Relaxed structures: P42/mnm GeO2(100) on I4/mcm KN3(112)

4 cells of GeO2(100) on 1 of KN3(112), with [001] along [11-1]; the film is strained by −2.6% and −4.3% in the plane and +3.8% along its normal. The learned potential PET-MAD placed the film on the substrate, for up to three pairs of terminations. DFT then relaxed up to 6 Å on each side of the interface, with the rest of the substrate held and the rest of the film rigid, and the same atoms of each slab alone.

The interface (32 Ge, 14 K, 42 N and 64 O atoms), relaxed in r2SCAN+rVV10:
152
Lattice="5.5027 0 0 0 8.5679 0 0 0 50.4" pbc="T T F"
N 0.662 6.427 6.713
N 5.132 0.967 7.316
N 5.136 2.143 7.314
N 5.138 3.32 7.306
K 2.355 4.36 7.279
N 5.174 6.428 7.329
K 2.354 8.493 7.278
N 4.171 6.428 7.953
N 2.657 2.143 9.109
N 1.78 2.145 9.893
K 4.556 4.296 9.955
N 1.808 5.249 9.967
N 1.808 6.424 9.961
N 1.805 7.598 9.96
K 4.552 8.562 9.957
N 0.905 2.145 10.676
N 4.923 6.426 11.921
K 1.251 0 12.663
N 4.003 0.96 12.663
N 4.003 2.142 12.663
N 4.003 3.324 12.663
K 1.251 4.284 12.663
N 4.003 6.426 12.663
N 3.083 6.426 13.404
N 1.587 2.142 14.61
K 3.419 0 15.351
N 0.667 2.142 15.351
K 3.419 4.284 15.351
N 0.667 5.244 15.351
N 0.667 6.426 15.351
N 0.667 7.608 15.351
N 5.25 2.142 16.093
N 3.755 6.426 17.298
K 0.084 0 18.04
N 2.835 0.96 18.04
N 2.835 2.142 18.04
N 2.835 3.324 18.04
K 0.084 4.284 18.04
N 2.835 6.426 18.04
N 1.915 6.426 18.782
N 0.43 2.127 19.951
K 2.323 4.298 20.642
N 5.054 2.119 20.733
N 5.021 5.251 20.768
N 5 6.428 20.792
N 4.981 7.605 20.818
K 2.252 8.565 20.791
N 4.176 2.113 21.513
N 1.641 3.298 22.992
N 2.604 6.311 22.972
N 1.645 2.142 23.18
N 1.656 0.98 23.374
K 4.547 4.164 23.514
K 4.444 0.101 23.603
N 2.059 6.051 23.962
N 1.5 5.718 24.956
O 0.213 3.206 25.728
O 3.027 3.24 25.736
O 3.044 7.808 25.837
O 0.173 7.852 25.869
Ge 1.602 6.97 26.539
Ge 1.619 2.728 26.737
Ge 4.368 2.706 26.816
Ge 4.359 7.13 26.834
O 0.219 5.983 27.44
O 2.997 5.983 27.444
O 0.247 1.688 27.543
O 2.982 1.678 27.526
O 1.613 3.908 28.157
O 4.365 3.898 28.195
O 1.611 8.154 28.216
O 4.359 8.169 28.299
Ge 0.256 0.538 29.026
Ge 2.964 0.538 29.028
Ge 0.239 4.865 28.974
Ge 2.986 4.866 28.973
O 4.361 1.457 29.837
O 1.612 5.746 29.805
O 4.363 5.757 29.8
O 1.611 1.461 29.851
O 0.239 3.615 30.447
O 2.986 3.615 30.446
O 0.24 7.887 30.481
O 2.984 7.888 30.484
Ge 1.612 2.707 31.285
Ge 4.364 2.707 31.285
Ge 1.612 6.991 31.285
Ge 4.364 6.991 31.285
O 0.236 1.837 32.137
O 2.988 1.837 32.137
O 0.236 6.121 32.137
O 2.988 6.121 32.137
O 1.612 3.98 32.715
O 4.364 3.98 32.715
O 1.612 8.264 32.715
O 4.364 8.264 32.715
Ge 0.237 0.564 33.569
Ge 2.988 0.564 33.569
Ge 0.237 4.848 33.569
Ge 2.988 4.848 33.569
O 1.612 1.435 34.42
O 4.364 1.435 34.42
O 1.612 5.719 34.42
O 4.364 5.719 34.42
O 0.236 3.577 34.999
O 2.988 3.577 34.999
O 0.236 7.861 34.999
O 2.988 7.861 34.999
Ge 1.612 2.707 35.851
Ge 4.364 2.707 35.851
Ge 1.612 6.991 35.851
Ge 4.364 6.991 35.851
O 0.236 1.837 36.704
O 2.988 1.837 36.704
O 0.236 6.121 36.704
O 2.988 6.121 36.704
O 1.612 3.98 37.281
O 4.364 3.98 37.281
O 1.612 8.264 37.281
O 4.364 8.264 37.281
Ge 0.237 0.564 38.135
Ge 2.988 0.564 38.135
Ge 0.237 4.848 38.135
Ge 2.988 4.848 38.135
O 1.612 1.46 38.96
O 4.364 1.46 38.96
O 1.612 5.744 38.96
O 4.364 5.744 38.96
O 0.237 3.597 39.599
O 2.988 3.597 39.599
O 0.237 7.881 39.599
O 2.988 7.881 39.599
Ge 1.612 2.7 40.421
Ge 4.364 2.7 40.421
Ge 1.612 6.984 40.421
Ge 4.364 6.984 40.421
O 0.236 1.732 41.199
O 2.988 1.732 41.199
O 0.236 6.016 41.199
O 2.988 6.016 41.199
O 1.613 3.812 41.939
O 4.364 3.812 41.939
O 1.613 8.096 41.939
O 4.364 8.096 41.939
Ge 0.235 0.622 42.677
Ge 2.987 0.622 42.677
Ge 0.235 4.906 42.677
Ge 2.987 4.906 42.677
O 1.61 1.189 43.659
O 4.362 1.189 43.659
O 1.61 5.473 43.659
O 4.362 5.473 43.659

The strained slab of P42/mnm GeO2(100) alone (32 Ge and 64 O atoms), relaxed in r2SCAN+rVV10:
96
Lattice="5.5027 0 0 0 8.5679 0 0 0 32" pbc="T T F"
O 0.245 3.351 7.062
O 2.996 3.351 7.062
O 0.245 7.634 7.061
O 2.996 7.635 7.061
Ge 1.62 2.776 8.038
Ge 4.372 2.776 8.037
Ge 1.621 7.06 8.037
Ge 4.372 7.061 8.037
O 0.245 1.679 8.775
O 2.996 1.68 8.776
O 0.245 5.963 8.774
O 2.997 5.964 8.776
O 1.62 3.884 9.514
O 4.371 3.884 9.514
O 1.622 8.168 9.514
O 4.373 8.168 9.515
Ge 0.246 0.568 10.29
Ge 2.997 0.568 10.29
Ge 0.244 4.853 10.29
Ge 2.996 4.852 10.29
O 1.622 1.468 11.114
O 4.373 1.466 11.115
O 1.62 5.751 11.114
O 4.371 5.752 11.114
O 0.245 3.614 11.753
O 2.997 3.614 11.753
O 0.245 7.899 11.754
O 2.997 7.899 11.754
Ge 1.621 2.714 12.575
Ge 4.372 2.714 12.575
Ge 1.621 6.998 12.575
Ge 4.372 6.998 12.575
O 0.245 1.845 13.428
O 2.997 1.845 13.428
O 0.245 6.128 13.428
O 2.997 6.128 13.428
O 1.621 3.987 14.005
O 4.373 3.987 14.005
O 1.621 8.271 14.005
O 4.373 8.271 14.005
Ge 0.246 0.571 14.86
Ge 2.997 0.571 14.86
Ge 0.246 4.855 14.86
Ge 2.997 4.855 14.86
O 1.621 1.442 15.711
O 4.373 1.442 15.711
O 1.621 5.726 15.711
O 4.373 5.726 15.711
O 0.245 3.584 16.29
O 2.997 3.584 16.29
O 0.245 7.868 16.29
O 2.997 7.868 16.29
Ge 1.621 2.714 17.142
Ge 4.372 2.714 17.142
Ge 1.621 6.998 17.142
Ge 4.372 6.998 17.142
O 0.245 1.845 17.994
O 2.997 1.845 17.994
O 0.245 6.128 17.994
O 2.997 6.128 17.994
O 1.621 3.987 18.572
O 4.373 3.987 18.572
O 1.621 8.271 18.572
O 4.373 8.271 18.572
Ge 0.246 0.571 19.426
Ge 2.997 0.571 19.426
Ge 0.246 4.855 19.426
Ge 2.997 4.855 19.426
O 1.621 1.468 20.251
O 4.372 1.468 20.251
O 1.621 5.752 20.251
O 4.372 5.752 20.251
O 0.246 3.604 20.89
O 2.997 3.604 20.89
O 0.246 7.888 20.89
O 2.997 7.888 20.89
Ge 1.621 2.707 21.711
Ge 4.372 2.707 21.711
Ge 1.621 6.991 21.711
Ge 4.372 6.991 21.711
O 0.245 1.739 22.49
O 2.997 1.739 22.49
O 0.245 6.023 22.49
O 2.997 6.023 22.49
O 1.621 3.819 23.23
O 4.373 3.819 23.23
O 1.621 8.103 23.23
O 4.373 8.103 23.23
Ge 0.244 0.629 23.967
Ge 2.995 0.629 23.967
Ge 0.244 4.913 23.967
Ge 2.995 4.913 23.967
O 1.619 1.196 24.95
O 4.371 1.196 24.95
O 1.619 5.48 24.95
O 4.371 5.48 24.95
